Relaxed structures: R-3c IrF3(01-12) on P63mc ZnO(10-10)

2 cells of IrF3(01-12) on 3 of ZnO(10-10), with [01-1-1] along [0001]; the film is strained by −0.8% and −2.6% in the plane and +0.8% along its normal. The learned potential PET-MAD placed the film on the substrate, for up to three pairs of terminations. DFT then relaxed up to 6 Å on each side of the interface, with the rest of the substrate held and the rest of the film rigid, and the same atoms of each slab alone.

The interface (72 F, 24 Ir, 48 O and 48 Zn atoms), relaxed in r2SCAN+rVV10:
192
Lattice="0 5.2019 0 -9.6961 0 0 0 0 57.6" pbc="T T F"
O -8.083 3.217 7.3
O -4.851 3.217 7.3
O -1.619 3.217 7.3
Zn -8.087 5.027 7.624
Zn -4.855 5.027 7.624
Zn -1.623 5.027 7.624
Zn -6.467 2.608 8.102
Zn -3.235 2.608 8.102
Zn -0.003 2.608 8.102
O -6.471 0.644 8.229
O -3.239 0.644 8.229
O -0.007 0.644 8.229
O -6.465 3.235 10.058
O -3.233 3.235 10.058
O -0.001 3.235 10.058
Zn -6.465 5.194 10.131
Zn -3.233 5.194 10.131
Zn -0.001 5.194 10.131
O -8.081 0.644 11.007
O -4.849 0.644 11.007
O -1.617 0.644 11.007
Zn -8.081 2.624 10.976
Zn -4.849 2.624 10.976
Zn -1.617 2.624 10.976
Zn -8.08 0.002 12.861
Zn -4.848 0.002 12.861
Zn -1.616 0.002 12.861
O -8.08 3.228 12.861
O -4.848 3.228 12.861
O -1.616 3.228 12.861
O -6.464 0.627 13.794
O -3.232 0.627 13.794
O 0 0.627 13.794
Zn -6.464 2.603 13.794
Zn -3.232 2.603 13.794
Zn 0 2.603 13.794
Zn -6.464 0.002 15.661
Zn -3.232 0.002 15.661
Zn 0 0.002 15.661
O -6.464 3.228 15.661
O -3.232 3.228 15.661
O 0 3.228 15.661
O -8.08 0.627 16.593
O -4.848 0.627 16.593
O -1.616 0.627 16.593
Zn -8.08 2.603 16.593
Zn -4.848 2.603 16.593
Zn -1.616 2.603 16.593
Zn -8.08 0.002 18.46
Zn -4.848 0.002 18.46
Zn -1.616 0.002 18.46
O -8.08 3.228 18.46
O -4.848 3.228 18.46
O -1.616 3.228 18.46
O -6.464 0.627 19.392
O -3.232 0.627 19.392
O 0 0.627 19.392
Zn -6.464 2.603 19.392
Zn -3.232 2.603 19.392
Zn 0 2.603 19.392
Zn -6.464 0.002 21.259
Zn -3.232 0.002 21.259
Zn 0 0.002 21.259
O -6.464 3.228 21.259
O -3.232 3.228 21.259
O 0 3.228 21.259
O -8.08 0.627 22.192
O -4.848 0.627 22.192
O -1.616 0.627 22.192
Zn -8.08 2.603 22.192
Zn -4.848 2.603 22.192
Zn -1.616 2.603 22.192
O -8.019 3.26 24.046
O -4.951 3.277 23.995
O -1.583 3.282 24.015
Zn -8.005 0.035 24.105
Zn -4.953 0.035 24.095
Zn -1.585 0.059 24.097
Zn -3.272 2.604 24.716
O -3.292 0.666 24.879
Zn -9.663 2.621 24.881
O -9.622 0.662 24.994
Zn -6.453 2.615 25.032
O -6.476 0.641 25.297
O -3.363 3.328 26.492
O -9.661 3.322 26.735
Zn -3.255 0.042 26.791
O -6.407 3.289 26.893
Zn -9.676 0.063 26.955
Zn -6.495 0.035 27.304
Zn -1.687 2.619 27.269
O -1.652 0.767 27.407
Zn -8.12 2.506 27.525
Zn -4.735 2.615 27.611
O -4.629 0.748 28.089
O -8.269 0.741 28.239
F -2.79 3.433 28.796
F -7.755 3.637 29.04
F -5.186 4.048 29.667
F -0.3 4.183 29.699
F -6.162 1.484 29.845
F -1.019 1.58 29.785
Ir -4.41 0.611 30.202
Ir -9.04 0.638 30.337
Ir -1.881 3.244 30.502
Ir -6.739 3.22 30.628
F -2.71 5 30.915
F -3.584 2.29 30.985
F -8.359 2.293 31.243
F -7.44 4.971 31.201
F -4.912 0.371 32.192
F -0.134 0.421 32.204
F -5.68 2.942 32.302
F -0.899 3.057 32.254
F -7.296 1.07 33.42
F -2.467 1.091 33.363
F -8.221 3.676 33.414
F -3.352 3.693 33.358
Ir -8.982 0.206 34.047
Ir -4.124 0.203 34.038
Ir -6.55 2.796 34.084
Ir -1.708 2.806 34.06
F -4.897 1.923 34.729
F -0.049 1.923 34.729
F -5.794 4.524 34.725
F -0.946 4.524 34.725
F -7.4 2.595 35.872
F -2.551 2.595 35.872
F -8.137 5.196 35.872
F -3.289 5.196 35.872
F -5.791 0.667 37.018
F -0.943 0.667 37.018
F -4.898 3.266 37.02
F -0.05 3.266 37.02
Ir -6.558 2.385 37.685
Ir -1.71 2.385 37.685
Ir -8.979 4.984 37.683
Ir -4.131 4.984 37.683
F -8.218 1.501 38.348
F -3.37 1.501 38.348
F -7.321 4.102 38.352
F -2.473 4.102 38.352
F -5.713 2.172 39.495
F -0.865 2.172 39.495
F -4.976 4.773 39.495
F -0.128 4.773 39.495
F -7.322 0.243 40.642
F -2.474 0.243 40.642
F -8.215 2.846 40.641
F -3.367 2.846 40.641
Ir -6.555 1.96 41.306
Ir -1.707 1.96 41.306
Ir -8.982 4.563 41.307
Ir -4.134 4.563 41.307
F -4.897 1.079 41.974
F -0.049 1.079 41.974
F -5.794 3.679 41.97
F -0.946 3.679 41.97
F -7.4 1.75 43.117
F -2.551 1.75 43.117
F -8.137 4.351 43.117
F -3.289 4.351 43.117
F -4.898 2.421 44.265
F -0.05 2.421 44.265
F -5.791 5.024 44.263
F -0.943 5.024 44.263
Ir -6.562 1.536 44.941
Ir -1.714 1.536 44.941
Ir -8.982 4.137 44.933
Ir -4.134 4.137 44.933
F -8.224 0.654 45.601
F -3.376 0.654 45.601
F -7.325 3.255 45.607
F -2.477 3.255 45.607
F -4.951 3.925 46.746
F -0.103 3.925 46.746
F -5.713 1.304 46.755
F -0.864 1.304 46.755
F -8.152 1.942 47.911
F -3.304 1.942 47.911
F -7.245 4.537 47.917
F -2.397 4.537 47.917
Ir -6.467 1.069 48.586
Ir -1.619 1.069 48.586
Ir -8.902 3.657 48.577
Ir -4.054 3.657 48.577
F -9.673 0.162 49.318
F -4.825 0.162 49.318
F -5.683 2.77 49.288
F -0.835 2.77 49.288
F -8.091 3.311 50.273
F -3.243 3.311 50.273

The strained slab of R-3c IrF3(01-12) alone (72 F and 24 Ir atoms), relaxed in r2SCAN+rVV10:
96
Lattice="0 5.2019 0 -9.6961 0 0 0 0 34.56" pbc="T T F"
F -7.946 1.962 6.739
F -2.777 4.562 6.739
F -0.872 1.675 7.291
F -0.157 4.276 7.295
F -5.696 1.252 7.442
F -5.023 3.848 7.443
Ir -8.988 0.7 8.093
Ir -1.736 3.298 8.096
Ir -4.066 0.305 8.159
Ir -6.657 2.907 8.159
F -3.28 2.119 8.699
F -7.451 4.717 8.699
F -8.236 2.205 9.093
F -2.488 4.804 9.093
F -0.123 0.04 9.807
F -0.896 2.642 9.809
F -5.018 0.635 9.893
F -5.706 3.241 9.893
F -7.291 1.006 11.072
F -2.468 1.019 11.072
F -8.254 3.621 11.072
F -3.434 3.606 11.07
Ir -8.998 0.147 11.668
Ir -4.16 0.175 11.675
Ir -1.725 2.748 11.667
Ir -6.561 2.775 11.675
F -4.913 1.884 12.338
F -0.065 1.884 12.338
F -5.811 4.485 12.334
F -0.962 4.485 12.334
F -7.416 2.556 13.481
F -2.568 2.556 13.481
F -8.153 5.157 13.481
F -3.305 5.157 13.481
F -5.807 0.628 14.628
F -0.959 0.628 14.628
F -4.914 3.227 14.629
F -0.066 3.227 14.629
Ir -6.574 2.345 15.294
Ir -1.726 2.345 15.294
Ir -8.995 4.945 15.293
Ir -4.147 4.945 15.293
F -8.235 1.462 15.957
F -3.386 1.462 15.957
F -7.337 4.063 15.961
F -2.489 4.063 15.961
F -5.729 2.133 17.104
F -0.881 2.133 17.104
F -4.992 4.734 17.104
F -0.144 4.734 17.104
F -7.338 0.204 18.252
F -2.49 0.204 18.252
F -8.231 2.807 18.25
F -3.383 2.807 18.25
Ir -6.571 1.921 18.915
Ir -1.723 1.921 18.915
Ir -8.999 4.524 18.916
Ir -4.151 4.524 18.916
F -4.913 1.039 19.583
F -0.065 1.039 19.583
F -5.811 3.64 19.579
F -0.962 3.64 19.579
F -7.416 1.711 20.726
F -2.568 1.711 20.726
F -8.153 4.312 20.727
F -3.305 4.312 20.727
F -4.914 2.382 21.874
F -0.066 2.382 21.874
F -5.807 4.985 21.873
F -0.959 4.985 21.873
Ir -6.579 1.496 22.55
Ir -1.73 1.496 22.55
Ir -8.998 4.098 22.542
Ir -4.15 4.098 22.542
F -8.241 0.615 23.21
F -3.392 0.615 23.21
F -7.341 3.216 23.216
F -2.493 3.216 23.216
F -5.729 1.265 24.364
F -0.88 1.265 24.364
F -4.968 3.886 24.356
F -0.119 3.886 24.356
F -8.168 1.903 25.521
F -3.32 1.903 25.521
F -7.262 4.498 25.527
F -2.413 4.498 25.527
Ir -6.483 1.03 26.195
Ir -1.635 1.03 26.195
Ir -8.919 3.618 26.187
Ir -4.071 3.618 26.187
F -9.689 0.123 26.927
F -4.841 0.123 26.927
F -5.699 2.731 26.897
F -0.851 2.731 26.897
F -8.107 3.272 27.882
F -3.26 3.272 27.882
